Relaxed structures from a DFT study of HNEt2 adsorbed on hydroxylated α-Al2O3(0001), with 15.3 bridging OH per nm²

They can include metastable forms and reference structures, such as a clean host or a free molecule. Learned potentials proposed many of the starting structures, and made any amorphous part.

The free adsorbate (C4H11N), relaxed in r2SCAN+rVV10:
16
C4H11N
C 2.468 -0.019 -0.175
C 1.149 -0.512 0.387
N 0.028 0.124 -0.287
C -1.263 -0.258 0.265
C -2.388 0.497 -0.417
H 2.524 -0.212 -1.247
H 2.579 1.058 -0.02
H 3.31 -0.511 0.313
H 1.058 -1.593 0.231
H 1.124 -0.353 1.48
H 0.131 1.133 -0.221
H -1.313 -0.098 1.358
H -1.385 -1.334 0.106
H -3.358 0.195 -0.02
H -2.286 1.574 -0.26
H -2.377 0.311 -1.492

A slab (Al49C4H32NO84), relaxed in r2SCAN+rVV10 with the first 35 atoms held:
170
Lattice="12.5758 0 0 -6.2879 10.891 0 0 0 28" pbc="T T F"
Al 0.001 0 5
Al 8.085 1.556 5
Al 3.594 3.112 5
Al -0.897 4.668 5
Al 7.187 6.224 5
Al 2.696 7.78 5
Al -1.796 9.335 5
O 11.002 0.59 5.137
O 1.299 1.069 5.137
O 3.871 1.453 5.137
O 6.511 2.146 5.137
O 9.383 2.625 5.137
O -0.621 3.009 5.137
O 2.019 3.702 5.137
O 4.892 4.181 5.137
O 7.464 4.565 5.137
O -2.472 5.258 5.137
O 0.401 5.737 5.137
O 2.972 6.121 5.137
O 5.612 6.814 5.137
O -4.091 7.293 5.137
O -1.519 7.677 5.137
O 1.121 8.369 5.137
O 3.994 8.848 5.137
O 6.565 9.233 5.137
O -3.37 9.925 5.137
O -0.498 10.404 5.137
O 2.074 10.789 5.137
Al 5.391 1.038 6.002
Al 0.899 2.594 6.002
Al 8.984 4.149 6.002
Al 4.492 5.705 6.002
Al 0.001 7.261 6.002
Al -4.49 8.817 6.002
Al 3.594 10.373 6.002
Al 2.696 0.519 6.281
Al 10.78 2.075 6.281
Al 6.289 3.631 6.281
Al 1.797 5.188 6.281
Al -2.694 6.743 6.28
Al 5.39 8.298 6.282
Al 0.899 9.854 6.281
O 4.275 0.065 7.281
O 6.789 0.559 7.278
O 9.599 0.933 7.28
O -0.216 1.621 7.281
O 2.298 2.115 7.279
O 5.106 2.489 7.279
O 7.869 3.177 7.281
O 10.382 3.671 7.278
O 0.615 4.043 7.277
O 3.376 4.733 7.281
O 5.89 5.227 7.278
O 8.699 5.601 7.279
O -1.116 6.29 7.278
O 1.4 6.783 7.277
O 4.208 7.156 7.28
O 6.97 7.845 7.282
O -3.093 8.338 7.279
O -0.284 8.713 7.278
O 2.48 9.402 7.279
O 4.993 9.895 7.279
O -4.774 10.268 7.28
Al 3.594 3.111 8.15
Al -0.895 4.668 8.147
Al 8.087 1.554 8.151
Al 7.187 6.222 8.151
Al 2.696 7.78 8.155
Al -1.795 9.333 8.15
Al -6.287 10.89 8.152
Al 5.388 1.038 8.61
Al 0.896 2.595 8.612
Al 8.98 4.15 8.611
Al 4.487 5.706 8.612
Al 0 7.261 8.611
Al -4.494 8.818 8.611
Al 3.591 10.372 8.612
O 8.361 0.121 9.465
O 11.186 0.478 9.471
O 1.112 0.965 9.468
O 3.869 1.676 9.463
O 6.695 2.033 9.468
O 9.197 2.521 9.467
O -0.623 3.23 9.465
O 2.2 3.588 9.473
O 4.707 4.075 9.464
O 7.462 4.789 9.464
O -2.291 5.145 9.467
O 0.21 5.628 9.455
O 2.97 6.342 9.466
O 5.796 6.7 9.47
O 8.298 7.188 9.467
O -1.52 7.9 9.463
O 1.305 8.261 9.462
O 3.805 8.744 9.467
O 6.563 9.456 9.465
O -3.187 9.813 9.469
O -0.684 10.3 9.466
Al 2.696 0.517 10.384
Al 10.78 2.073 10.389
Al 6.291 3.629 10.383
Al 1.793 5.188 10.399
Al -2.693 6.741 10.385
Al 5.388 8.297 10.385
Al 0.901 9.85 10.384
Al 12.554 0.021 10.724
Al 8.063 1.575 10.722
Al 3.575 3.129 10.718
Al -0.921 4.685 10.712
Al 7.164 6.245 10.723
Al 2.666 7.786 10.731
Al -1.818 9.355 10.721
O 6.941 0.441 11.612
H 4.826 0.598 11.645
O 9.604 1.1 11.57
O -0.421 1.543 11.633
O 2.455 1.997 11.62
O 5.118 2.651 11.565
O 7.664 3.097 11.629
O -2.043 3.556 11.612
H 8.42 3.709 11.649
O 0.614 4.223 11.582
O 3.182 4.644 11.624
O 6.045 5.108 11.618
H 3.92 5.276 11.637
O 8.706 5.768 11.57
O -1.315 6.21 11.625
O 1.531 6.665 11.584
H -0.555 6.819 11.627
O 4.219 7.326 11.566
O 6.765 7.766 11.63
O -2.939 8.221 11.613
H 7.518 8.381 11.649
O -0.278 8.882 11.569
O 2.273 9.317 11.632
O 5.143 9.779 11.615
H 3.029 9.929 11.648
O -4.767 10.435 11.569
O -2.218 10.877 11.629
H 0.329 2.161 11.662
H 7.345 0.152 12.433
H 2.88 1.687 12.423
H -1.633 3.275 12.433
H 0.719 4.618 12.45
H 6.466 4.81 12.428
H -2.53 7.931 12.431
H 5.547 9.488 12.435
H 9.771 1.367 12.473
H 5.29 2.916 12.467
H 8.868 6.042 12.473
H 1.714 6.413 12.508
H 4.365 7.619 12.465
H -0.113 9.148 12.473
H -4.603 10.702 12.473
H 2.303 4.638 13.767
H 4.018 5.99 13.854
H 2.698 8.143 13.928
H -0.659 5.115 14.068
N 2.043 5.512 14.219
H 0.14 3.564 14.394
C 3.28 6.176 14.638
C -0.129 4.533 14.826
C 3.094 7.674 14.833
H 4.049 8.145 15.079
C 1.106 5.271 15.312
H 3.675 5.728 15.565
H -0.814 4.345 15.655
H 0.812 6.239 15.727
H 2.407 7.892 15.653
H 1.585 4.71 16.132

A slab (Al49C4H32NO84), relaxed in r2SCAN+rVV10 with the first 35 atoms held:
170
Lattice="12.5758 0 0 -6.2879 10.891 0 0 0 28" pbc="T T F"
Al 0.001 0 5
Al 8.085 1.556 5
Al 3.594 3.112 5
Al -0.897 4.668 5
Al 7.187 6.224 5
Al 2.696 7.78 5
Al -1.796 9.335 5
O 11.002 0.59 5.137
O 1.299 1.069 5.137
O 3.871 1.453 5.137
O 6.511 2.146 5.137
O 9.383 2.625 5.137
O -0.621 3.009 5.137
O 2.019 3.702 5.137
O 4.892 4.181 5.137
O 7.464 4.565 5.137
O -2.472 5.258 5.137
O 0.401 5.737 5.137
O 2.972 6.121 5.137
O 5.612 6.814 5.137
O -4.091 7.293 5.137
O -1.519 7.677 5.137
O 1.121 8.369 5.137
O 3.994 8.848 5.137
O 6.565 9.233 5.137
O -3.37 9.925 5.137
O -0.498 10.404 5.137
O 2.074 10.789 5.137
Al 5.391 1.038 6.002
Al 0.899 2.594 6.002
Al 8.984 4.149 6.002
Al 4.492 5.705 6.002
Al 0.001 7.261 6.002
Al -4.49 8.817 6.002
Al 3.594 10.373 6.002
Al 2.696 0.519 6.281
Al 10.78 2.075 6.281
Al 6.289 3.631 6.281
Al 1.797 5.188 6.281
Al -2.694 6.742 6.28
Al 5.39 8.298 6.282
Al 0.899 9.854 6.281
O 4.276 0.066 7.281
O 6.789 0.559 7.279
O 9.598 0.933 7.28
O -0.216 1.621 7.281
O 2.298 2.115 7.279
O 5.107 2.489 7.279
O 7.869 3.177 7.281
O 10.382 3.671 7.278
O 0.616 4.043 7.278
O 3.376 4.732 7.281
O 5.89 5.227 7.278
O 8.699 5.601 7.279
O -1.116 6.29 7.277
O 1.4 6.783 7.277
O 4.208 7.156 7.281
O 6.97 7.845 7.282
O -3.093 8.339 7.279
O -0.283 8.713 7.279
O 2.479 9.401 7.281
O 4.992 9.894 7.279
O -4.775 10.269 7.28
Al 3.595 3.11 8.149
Al 8.087 1.554 8.151
Al -0.897 4.668 8.15
Al 7.187 6.222 8.151
Al 2.695 7.778 8.154
Al -1.795 9.334 8.151
Al -6.287 10.89 8.152
Al 5.389 1.037 8.611
Al 0.895 2.595 8.612
Al 8.981 4.15 8.611
Al 4.487 5.707 8.612
Al -0.002 7.262 8.611
Al -4.494 8.818 8.612
Al 3.591 10.372 8.613
O 8.361 0.119 9.466
O 11.186 0.478 9.471
O 1.113 0.967 9.469
O 3.87 1.676 9.463
O 6.696 2.033 9.467
O 9.196 2.52 9.466
O -0.623 3.231 9.463
O 2.203 3.587 9.473
O 4.709 4.075 9.464
O 7.463 4.789 9.463
O -2.29 5.145 9.466
O 0.209 5.631 9.453
O 2.968 6.341 9.466
O 5.796 6.701 9.47
O 8.298 7.188 9.466
O -1.521 7.901 9.463
O 1.305 8.258 9.466
O 3.806 8.743 9.469
O 6.564 9.458 9.466
O -3.187 9.814 9.469
O -0.684 10.3 9.467
Al 2.696 0.519 10.384
Al 10.779 2.075 10.387
Al 6.294 3.63 10.383
Al 1.787 5.182 10.391
Al -2.693 6.74 10.385
Al 5.39 8.298 10.388
Al 0.901 9.85 10.387
Al 12.555 0.023 10.725
Al 8.064 1.574 10.722
Al 3.579 3.131 10.716
Al -0.918 4.687 10.72
Al 7.165 6.245 10.723
Al 2.671 7.79 10.73
Al -1.82 9.354 10.722
O 6.941 0.441 11.613
H 4.83 0.596 11.643
O 9.605 1.1 11.571
O -0.42 1.548 11.63
O 2.462 2.003 11.627
H 0.324 2.174 11.638
O 5.12 2.652 11.564
O 7.665 3.097 11.628
O -2.046 3.554 11.609
H 8.422 3.707 11.649
O 0.615 4.236 11.577
O 3.188 4.653 11.622
O 6.045 5.109 11.616
H 3.93 5.282 11.631
O 8.706 5.767 11.568
O -1.325 6.211 11.624
O 1.529 6.667 11.585
H -0.566 6.82 11.642
O 4.219 7.322 11.565
O 6.765 7.766 11.63
O -2.944 8.223 11.611
O -0.279 8.882 11.57
O 2.272 9.315 11.635
O 5.144 9.781 11.614
O -4.766 10.441 11.57
O -2.217 10.879 11.629
H 7.52 8.378 11.651
H 3.027 9.927 11.654
H 7.344 0.152 12.435
H 2.898 1.678 12.419
H -1.643 3.272 12.434
H 6.462 4.813 12.429
H -2.541 7.933 12.433
H 5.541 9.488 12.437
H 9.768 1.375 12.473
H 5.302 2.905 12.468
H 0.757 4.59 12.469
H 8.876 6.028 12.472
H 1.76 6.377 12.473
H 4.372 7.572 12.475
H -0.117 9.148 12.475
H -4.603 10.704 12.476
H 2.463 4.373 13.575
H 0.907 2.78 13.76
N 1.7 4.641 14.197
H 3.944 6.128 14.208
H 2.584 7.263 14.194
H -0.968 4.393 14.263
C 0.947 3.458 14.615
C 3.129 6.542 14.809
C -0.469 3.812 15.044
H -1.05 2.907 15.235
C 2.217 5.433 15.305
H 1.461 2.924 15.432
H 3.568 7.084 15.648
H 1.376 5.865 15.854
H -0.483 4.411 15.956
H 2.767 4.8 16.023

A slab (Al49C4H32NO84), relaxed in r2SCAN+rVV10 with the first 35 atoms held:
170
Lattice="12.5758 0 0 -6.2879 10.891 0 0 0 28" pbc="T T F"
Al 0.001 0 5
Al 8.085 1.556 5
Al 3.594 3.112 5
Al -0.897 4.668 5
Al 7.187 6.224 5
Al 2.696 7.78 5
Al -1.796 9.335 5
O 11.002 0.59 5.137
O 1.299 1.069 5.137
O 3.871 1.453 5.137
O 6.511 2.146 5.137
O 9.383 2.625 5.137
O -0.621 3.009 5.137
O 2.019 3.702 5.137
O 4.892 4.181 5.137
O 7.464 4.565 5.137
O -2.472 5.258 5.137
O 0.401 5.737 5.137
O 2.972 6.121 5.137
O 5.612 6.814 5.137
O -4.091 7.293 5.137
O -1.519 7.677 5.137
O 1.121 8.369 5.137
O 3.994 8.848 5.137
O 6.565 9.233 5.137
O -3.37 9.925 5.137
O -0.498 10.404 5.137
O 2.074 10.789 5.137
Al 5.391 1.038 6.002
Al 0.899 2.594 6.002
Al 8.984 4.149 6.002
Al 4.492 5.705 6.002
Al 0.001 7.261 6.002
Al -4.49 8.817 6.002
Al 3.594 10.373 6.002
Al 2.696 0.519 6.28
Al 10.78 2.075 6.281
Al 6.289 3.631 6.281
Al 1.797 5.187 6.282
Al -2.694 6.743 6.28
Al 5.39 8.298 6.282
Al 0.899 9.854 6.281
O 4.275 0.066 7.28
O 6.789 0.56 7.278
O 9.598 0.933 7.28
O -0.217 1.621 7.281
O 2.297 2.115 7.278
O 5.107 2.489 7.278
O 7.868 3.177 7.281
O 10.382 3.671 7.278
O 0.614 4.044 7.278
O 3.376 4.733 7.281
O 5.89 5.227 7.278
O 8.699 5.601 7.279
O -1.116 6.29 7.279
O 1.399 6.784 7.278
O 4.207 7.156 7.281
O 6.97 7.845 7.281
O -3.092 8.339 7.278
O -0.283 8.713 7.279
O 2.479 9.401 7.282
O 4.992 9.894 7.279
O -4.775 10.268 7.279
Al 3.594 3.111 8.149
Al -1.794 9.334 8.149
Al 0.001 -0.001 8.151
Al 8.087 1.554 8.151
Al -0.897 4.668 8.151
Al 7.186 6.222 8.15
Al 2.695 7.778 8.156
Al 5.388 1.04 8.61
Al 0.896 2.595 8.611
Al 8.981 4.15 8.611
Al 4.485 5.707 8.614
Al -0.001 7.261 8.611
Al -4.495 8.818 8.611
Al 3.591 10.372 8.613
O 8.361 0.122 9.465
O 11.185 0.478 9.47
O 1.111 0.964 9.464
O 3.869 1.677 9.461
O 6.695 2.034 9.469
O 9.197 2.521 9.467
O -0.622 3.231 9.464
O 2.201 3.589 9.469
O 4.707 4.076 9.464
O 7.462 4.789 9.464
O -2.29 5.142 9.468
O 0.211 5.63 9.458
O 2.967 6.344 9.467
O 5.796 6.701 9.469
O 8.298 7.189 9.466
O -1.52 7.903 9.463
O 1.302 8.259 9.471
O 3.806 8.744 9.469
O 6.563 9.456 9.464
O -3.187 9.814 9.467
O -0.684 10.303 9.466
Al 2.695 0.52 10.382
Al 10.78 2.075 10.384
Al 6.289 3.63 10.386
Al 1.789 5.182 10.4
Al -2.694 6.74 10.381
Al 5.39 8.298 10.388
Al 0.9 9.853 10.386
Al 12.554 0.022 10.723
Al 8.064 1.577 10.721
Al 3.571 3.135 10.717
Al -0.912 4.685 10.723
Al 7.164 6.244 10.721
Al 2.671 7.794 10.732
Al -1.821 9.357 10.718
O 6.944 0.444 11.617
H 4.817 0.607 11.647
O 9.606 1.103 11.57
O -0.416 1.548 11.63
O 2.446 1.998 11.602
H 0.335 2.166 11.641
O 5.112 2.653 11.566
O 7.662 3.098 11.63
O -2.039 3.555 11.618
O 0.618 4.237 11.59
O 3.176 4.655 11.621
O 6.042 5.11 11.612
H 3.922 5.278 11.643
O 8.705 5.769 11.572
O -1.321 6.216 11.611
O 1.533 6.672 11.599
H -0.561 6.823 11.616
O 4.218 7.322 11.568
O 6.765 7.765 11.63
O -2.94 8.223 11.614
H 7.518 8.38 11.649
O -0.283 8.892 11.58
O 2.273 9.321 11.632
O 5.143 9.781 11.613
H 3.03 9.932 11.649
O -4.768 10.434 11.567
O -2.221 10.879 11.628
H 8.414 3.714 11.654
H 7.365 0.154 12.43
H 2.842 1.708 12.426
H -1.611 3.248 12.422
H 6.446 4.819 12.433
H -2.516 7.93 12.425
H 5.543 9.489 12.436
H 9.766 1.379 12.472
H 5.282 2.91 12.472
H 0.764 4.572 12.492
H 8.857 6.063 12.47
H 1.811 6.367 12.468
H 4.383 7.568 12.477
H -0.149 9.23 12.466
H -4.596 10.695 12.471
H -0.195 7.316 13.749
H 2.902 3.509 13.762
H 0.458 2.928 13.989
H -1.224 5.048 13.957
N 0.801 4.937 14.43
C 2.472 3.18 14.71
C 0.994 3.519 14.741
C -0.544 5.431 14.725
C -0.566 6.947 14.706
H 2.631 2.107 14.831
H -1.581 7.322 14.854
H 1.472 5.476 14.971
H 3.003 3.684 15.524
H 0.057 7.358 15.506
H 0.56 3.263 15.722
H -0.9 5.059 15.7

A slab (Al49C4H32NO84), relaxed in r2SCAN+rVV10 with the first 35 atoms held:
170
Lattice="12.5758 0 0 -6.2879 10.891 0 0 0 28" pbc="T T F"
Al 0.001 0 5
Al 8.085 1.556 5
Al 3.594 3.112 5
Al -0.897 4.668 5
Al 7.187 6.224 5
Al 2.696 7.78 5
Al -1.796 9.335 5
O 11.002 0.59 5.137
O 1.299 1.069 5.137
O 3.871 1.453 5.137
O 6.511 2.146 5.137
O 9.383 2.625 5.137
O -0.621 3.009 5.137
O 2.019 3.702 5.137
O 4.892 4.181 5.137
O 7.464 4.565 5.137
O -2.472 5.258 5.137
O 0.401 5.737 5.137
O 2.972 6.121 5.137
O 5.612 6.814 5.137
O -4.091 7.293 5.137
O -1.519 7.677 5.137
O 1.121 8.369 5.137
O 3.994 8.848 5.137
O 6.565 9.233 5.137
O -3.37 9.925 5.137
O -0.498 10.404 5.137
O 2.074 10.789 5.137
Al 5.391 1.038 6.002
Al 0.899 2.594 6.002
Al 8.984 4.149 6.002
Al 4.492 5.705 6.002
Al 0.001 7.261 6.002
Al -4.49 8.817 6.002
Al 3.594 10.373 6.002
Al 2.695 0.519 6.282
Al 10.78 2.075 6.281
Al 6.289 3.631 6.281
Al 1.797 5.187 6.281
Al -2.694 6.743 6.281
Al 5.39 8.299 6.282
Al 0.899 9.854 6.281
O 4.274 0.066 7.282
O 6.788 0.56 7.278
O 9.598 0.933 7.278
O -0.216 1.621 7.281
O 2.298 2.115 7.278
O 5.106 2.489 7.279
O 7.869 3.177 7.281
O 10.382 3.671 7.278
O 0.615 4.045 7.279
O 3.377 4.733 7.28
O 5.891 5.227 7.278
O 8.7 5.601 7.278
O -1.115 6.289 7.28
O 1.399 6.783 7.278
O 4.208 7.156 7.279
O 6.97 7.845 7.281
O -3.093 8.339 7.279
O -0.284 8.713 7.279
O 2.478 9.401 7.279
O 4.992 9.894 7.278
O -4.775 10.268 7.281
Al 7.187 6.222 8.148
Al 8.086 1.554 8.15
Al 3.594 3.111 8.15
Al -0.896 4.667 8.151
Al 2.696 7.779 8.153
Al -1.796 9.334 8.151
Al -6.288 10.89 8.153
Al 5.387 1.038 8.611
Al 0.896 2.593 8.612
Al 8.982 4.149 8.61
Al 4.488 5.709 8.612
Al -0.002 7.263 8.611
Al -4.496 8.819 8.613
Al 3.591 10.373 8.612
O 8.359 0.123 9.462
O 11.186 0.479 9.466
O 1.112 0.965 9.468
O 3.869 1.678 9.465
O 6.693 2.035 9.468
O 9.196 2.521 9.467
O -0.622 3.232 9.465
O 2.203 3.589 9.468
O 4.706 4.078 9.466
O 7.463 4.788 9.462
O -2.287 5.145 9.467
O 0.213 5.632 9.466
O 2.968 6.343 9.461
O 5.797 6.7 9.473
O 8.301 7.187 9.465
O -1.521 7.901 9.463
O 1.303 8.257 9.466
O 3.804 8.742 9.46
O 6.562 9.453 9.469
O -3.189 9.813 9.471
O -0.686 10.3 9.466
Al 2.696 0.519 10.388
Al 10.781 2.071 10.386
Al 6.289 3.631 10.381
Al 1.796 5.187 10.385
Al -2.689 6.741 10.383
Al 5.379 8.294 10.399
Al 0.9 9.852 10.385
Al 12.553 0.015 10.726
Al 8.061 1.576 10.722
Al 3.572 3.135 10.721
Al -0.919 4.686 10.722
Al 7.172 6.242 10.714
Al 2.675 7.8 10.726
Al -1.819 9.357 10.723
O 6.934 0.446 11.609
H 4.827 0.598 11.649
O 9.601 1.103 11.57
O -0.423 1.538 11.631
O 2.451 2.002 11.616
O 5.114 2.664 11.57
O 7.663 3.101 11.628
O -2.043 3.554 11.612
H 8.421 3.71 11.643
O 0.622 4.211 11.569
O 3.175 4.661 11.622
O 6.051 5.116 11.619
H 3.918 5.29 11.617
O 8.711 5.763 11.565
O -1.319 6.209 11.628
O 1.546 6.667 11.61
H -0.563 6.821 11.648
O 4.207 7.34 11.578
O 6.78 7.763 11.627
O -2.941 8.221 11.613
H 7.527 8.387 11.641
O -0.278 8.879 11.567
O 2.266 9.325 11.623
O 5.126 9.781 11.59
H 3.025 9.932 11.646
O -4.768 10.439 11.574
O -2.218 10.879 11.629
H 0.329 2.154 11.653
H 7.335 0.155 12.432
H 2.86 1.711 12.434
H -1.64 3.265 12.435
H 6.477 4.789 12.415
H 1.946 6.395 12.44
H -2.532 7.931 12.433
H 9.764 1.369 12.474
H 5.28 2.927 12.475
H 0.786 4.483 12.472
H 8.892 6.018 12.469
H 4.351 7.592 12.506
H -0.103 9.133 12.472
H 5.41 9.506 12.464
H -4.624 10.736 12.472
H 6.032 7.24 13.504
H 4.322 5.611 13.717
H 7.119 9.344 14.079
N 5.315 7.358 14.223
H 5.549 10.085 14.445
H 6.619 4.919 14.568
C 4.766 6.06 14.608
C 6.362 9.482 14.856
C 5.756 5.072 15.224
H 3.947 6.242 15.315
C 5.854 8.133 15.334
H 5.279 4.102 15.381
H -5.759 10.042 15.674
H 6.67 7.61 15.857
H 5.053 8.27 16.068
H 6.136 5.412 16.188

The free adsorbate (C4H11N), relaxed in r2SCAN+rVV10:
16
C4H11N
C -1.955 -1.34 -0.024
C -0.766 -0.519 0.437
N 0.179 -0.326 -0.655
C 1.43 0.308 -0.253
C 1.253 1.791 0.031
H -2.454 -0.852 -0.862
H -1.64 -2.334 -0.351
H -2.676 -1.47 0.784
H -1.109 0.463 0.773
H -0.291 -1.002 1.311
H 0.384 -1.231 -1.062
H 2.139 0.182 -1.074
H 1.873 -0.181 0.634
H 2.217 2.256 0.244
H 0.806 2.291 -0.83
H 0.61 1.963 0.895
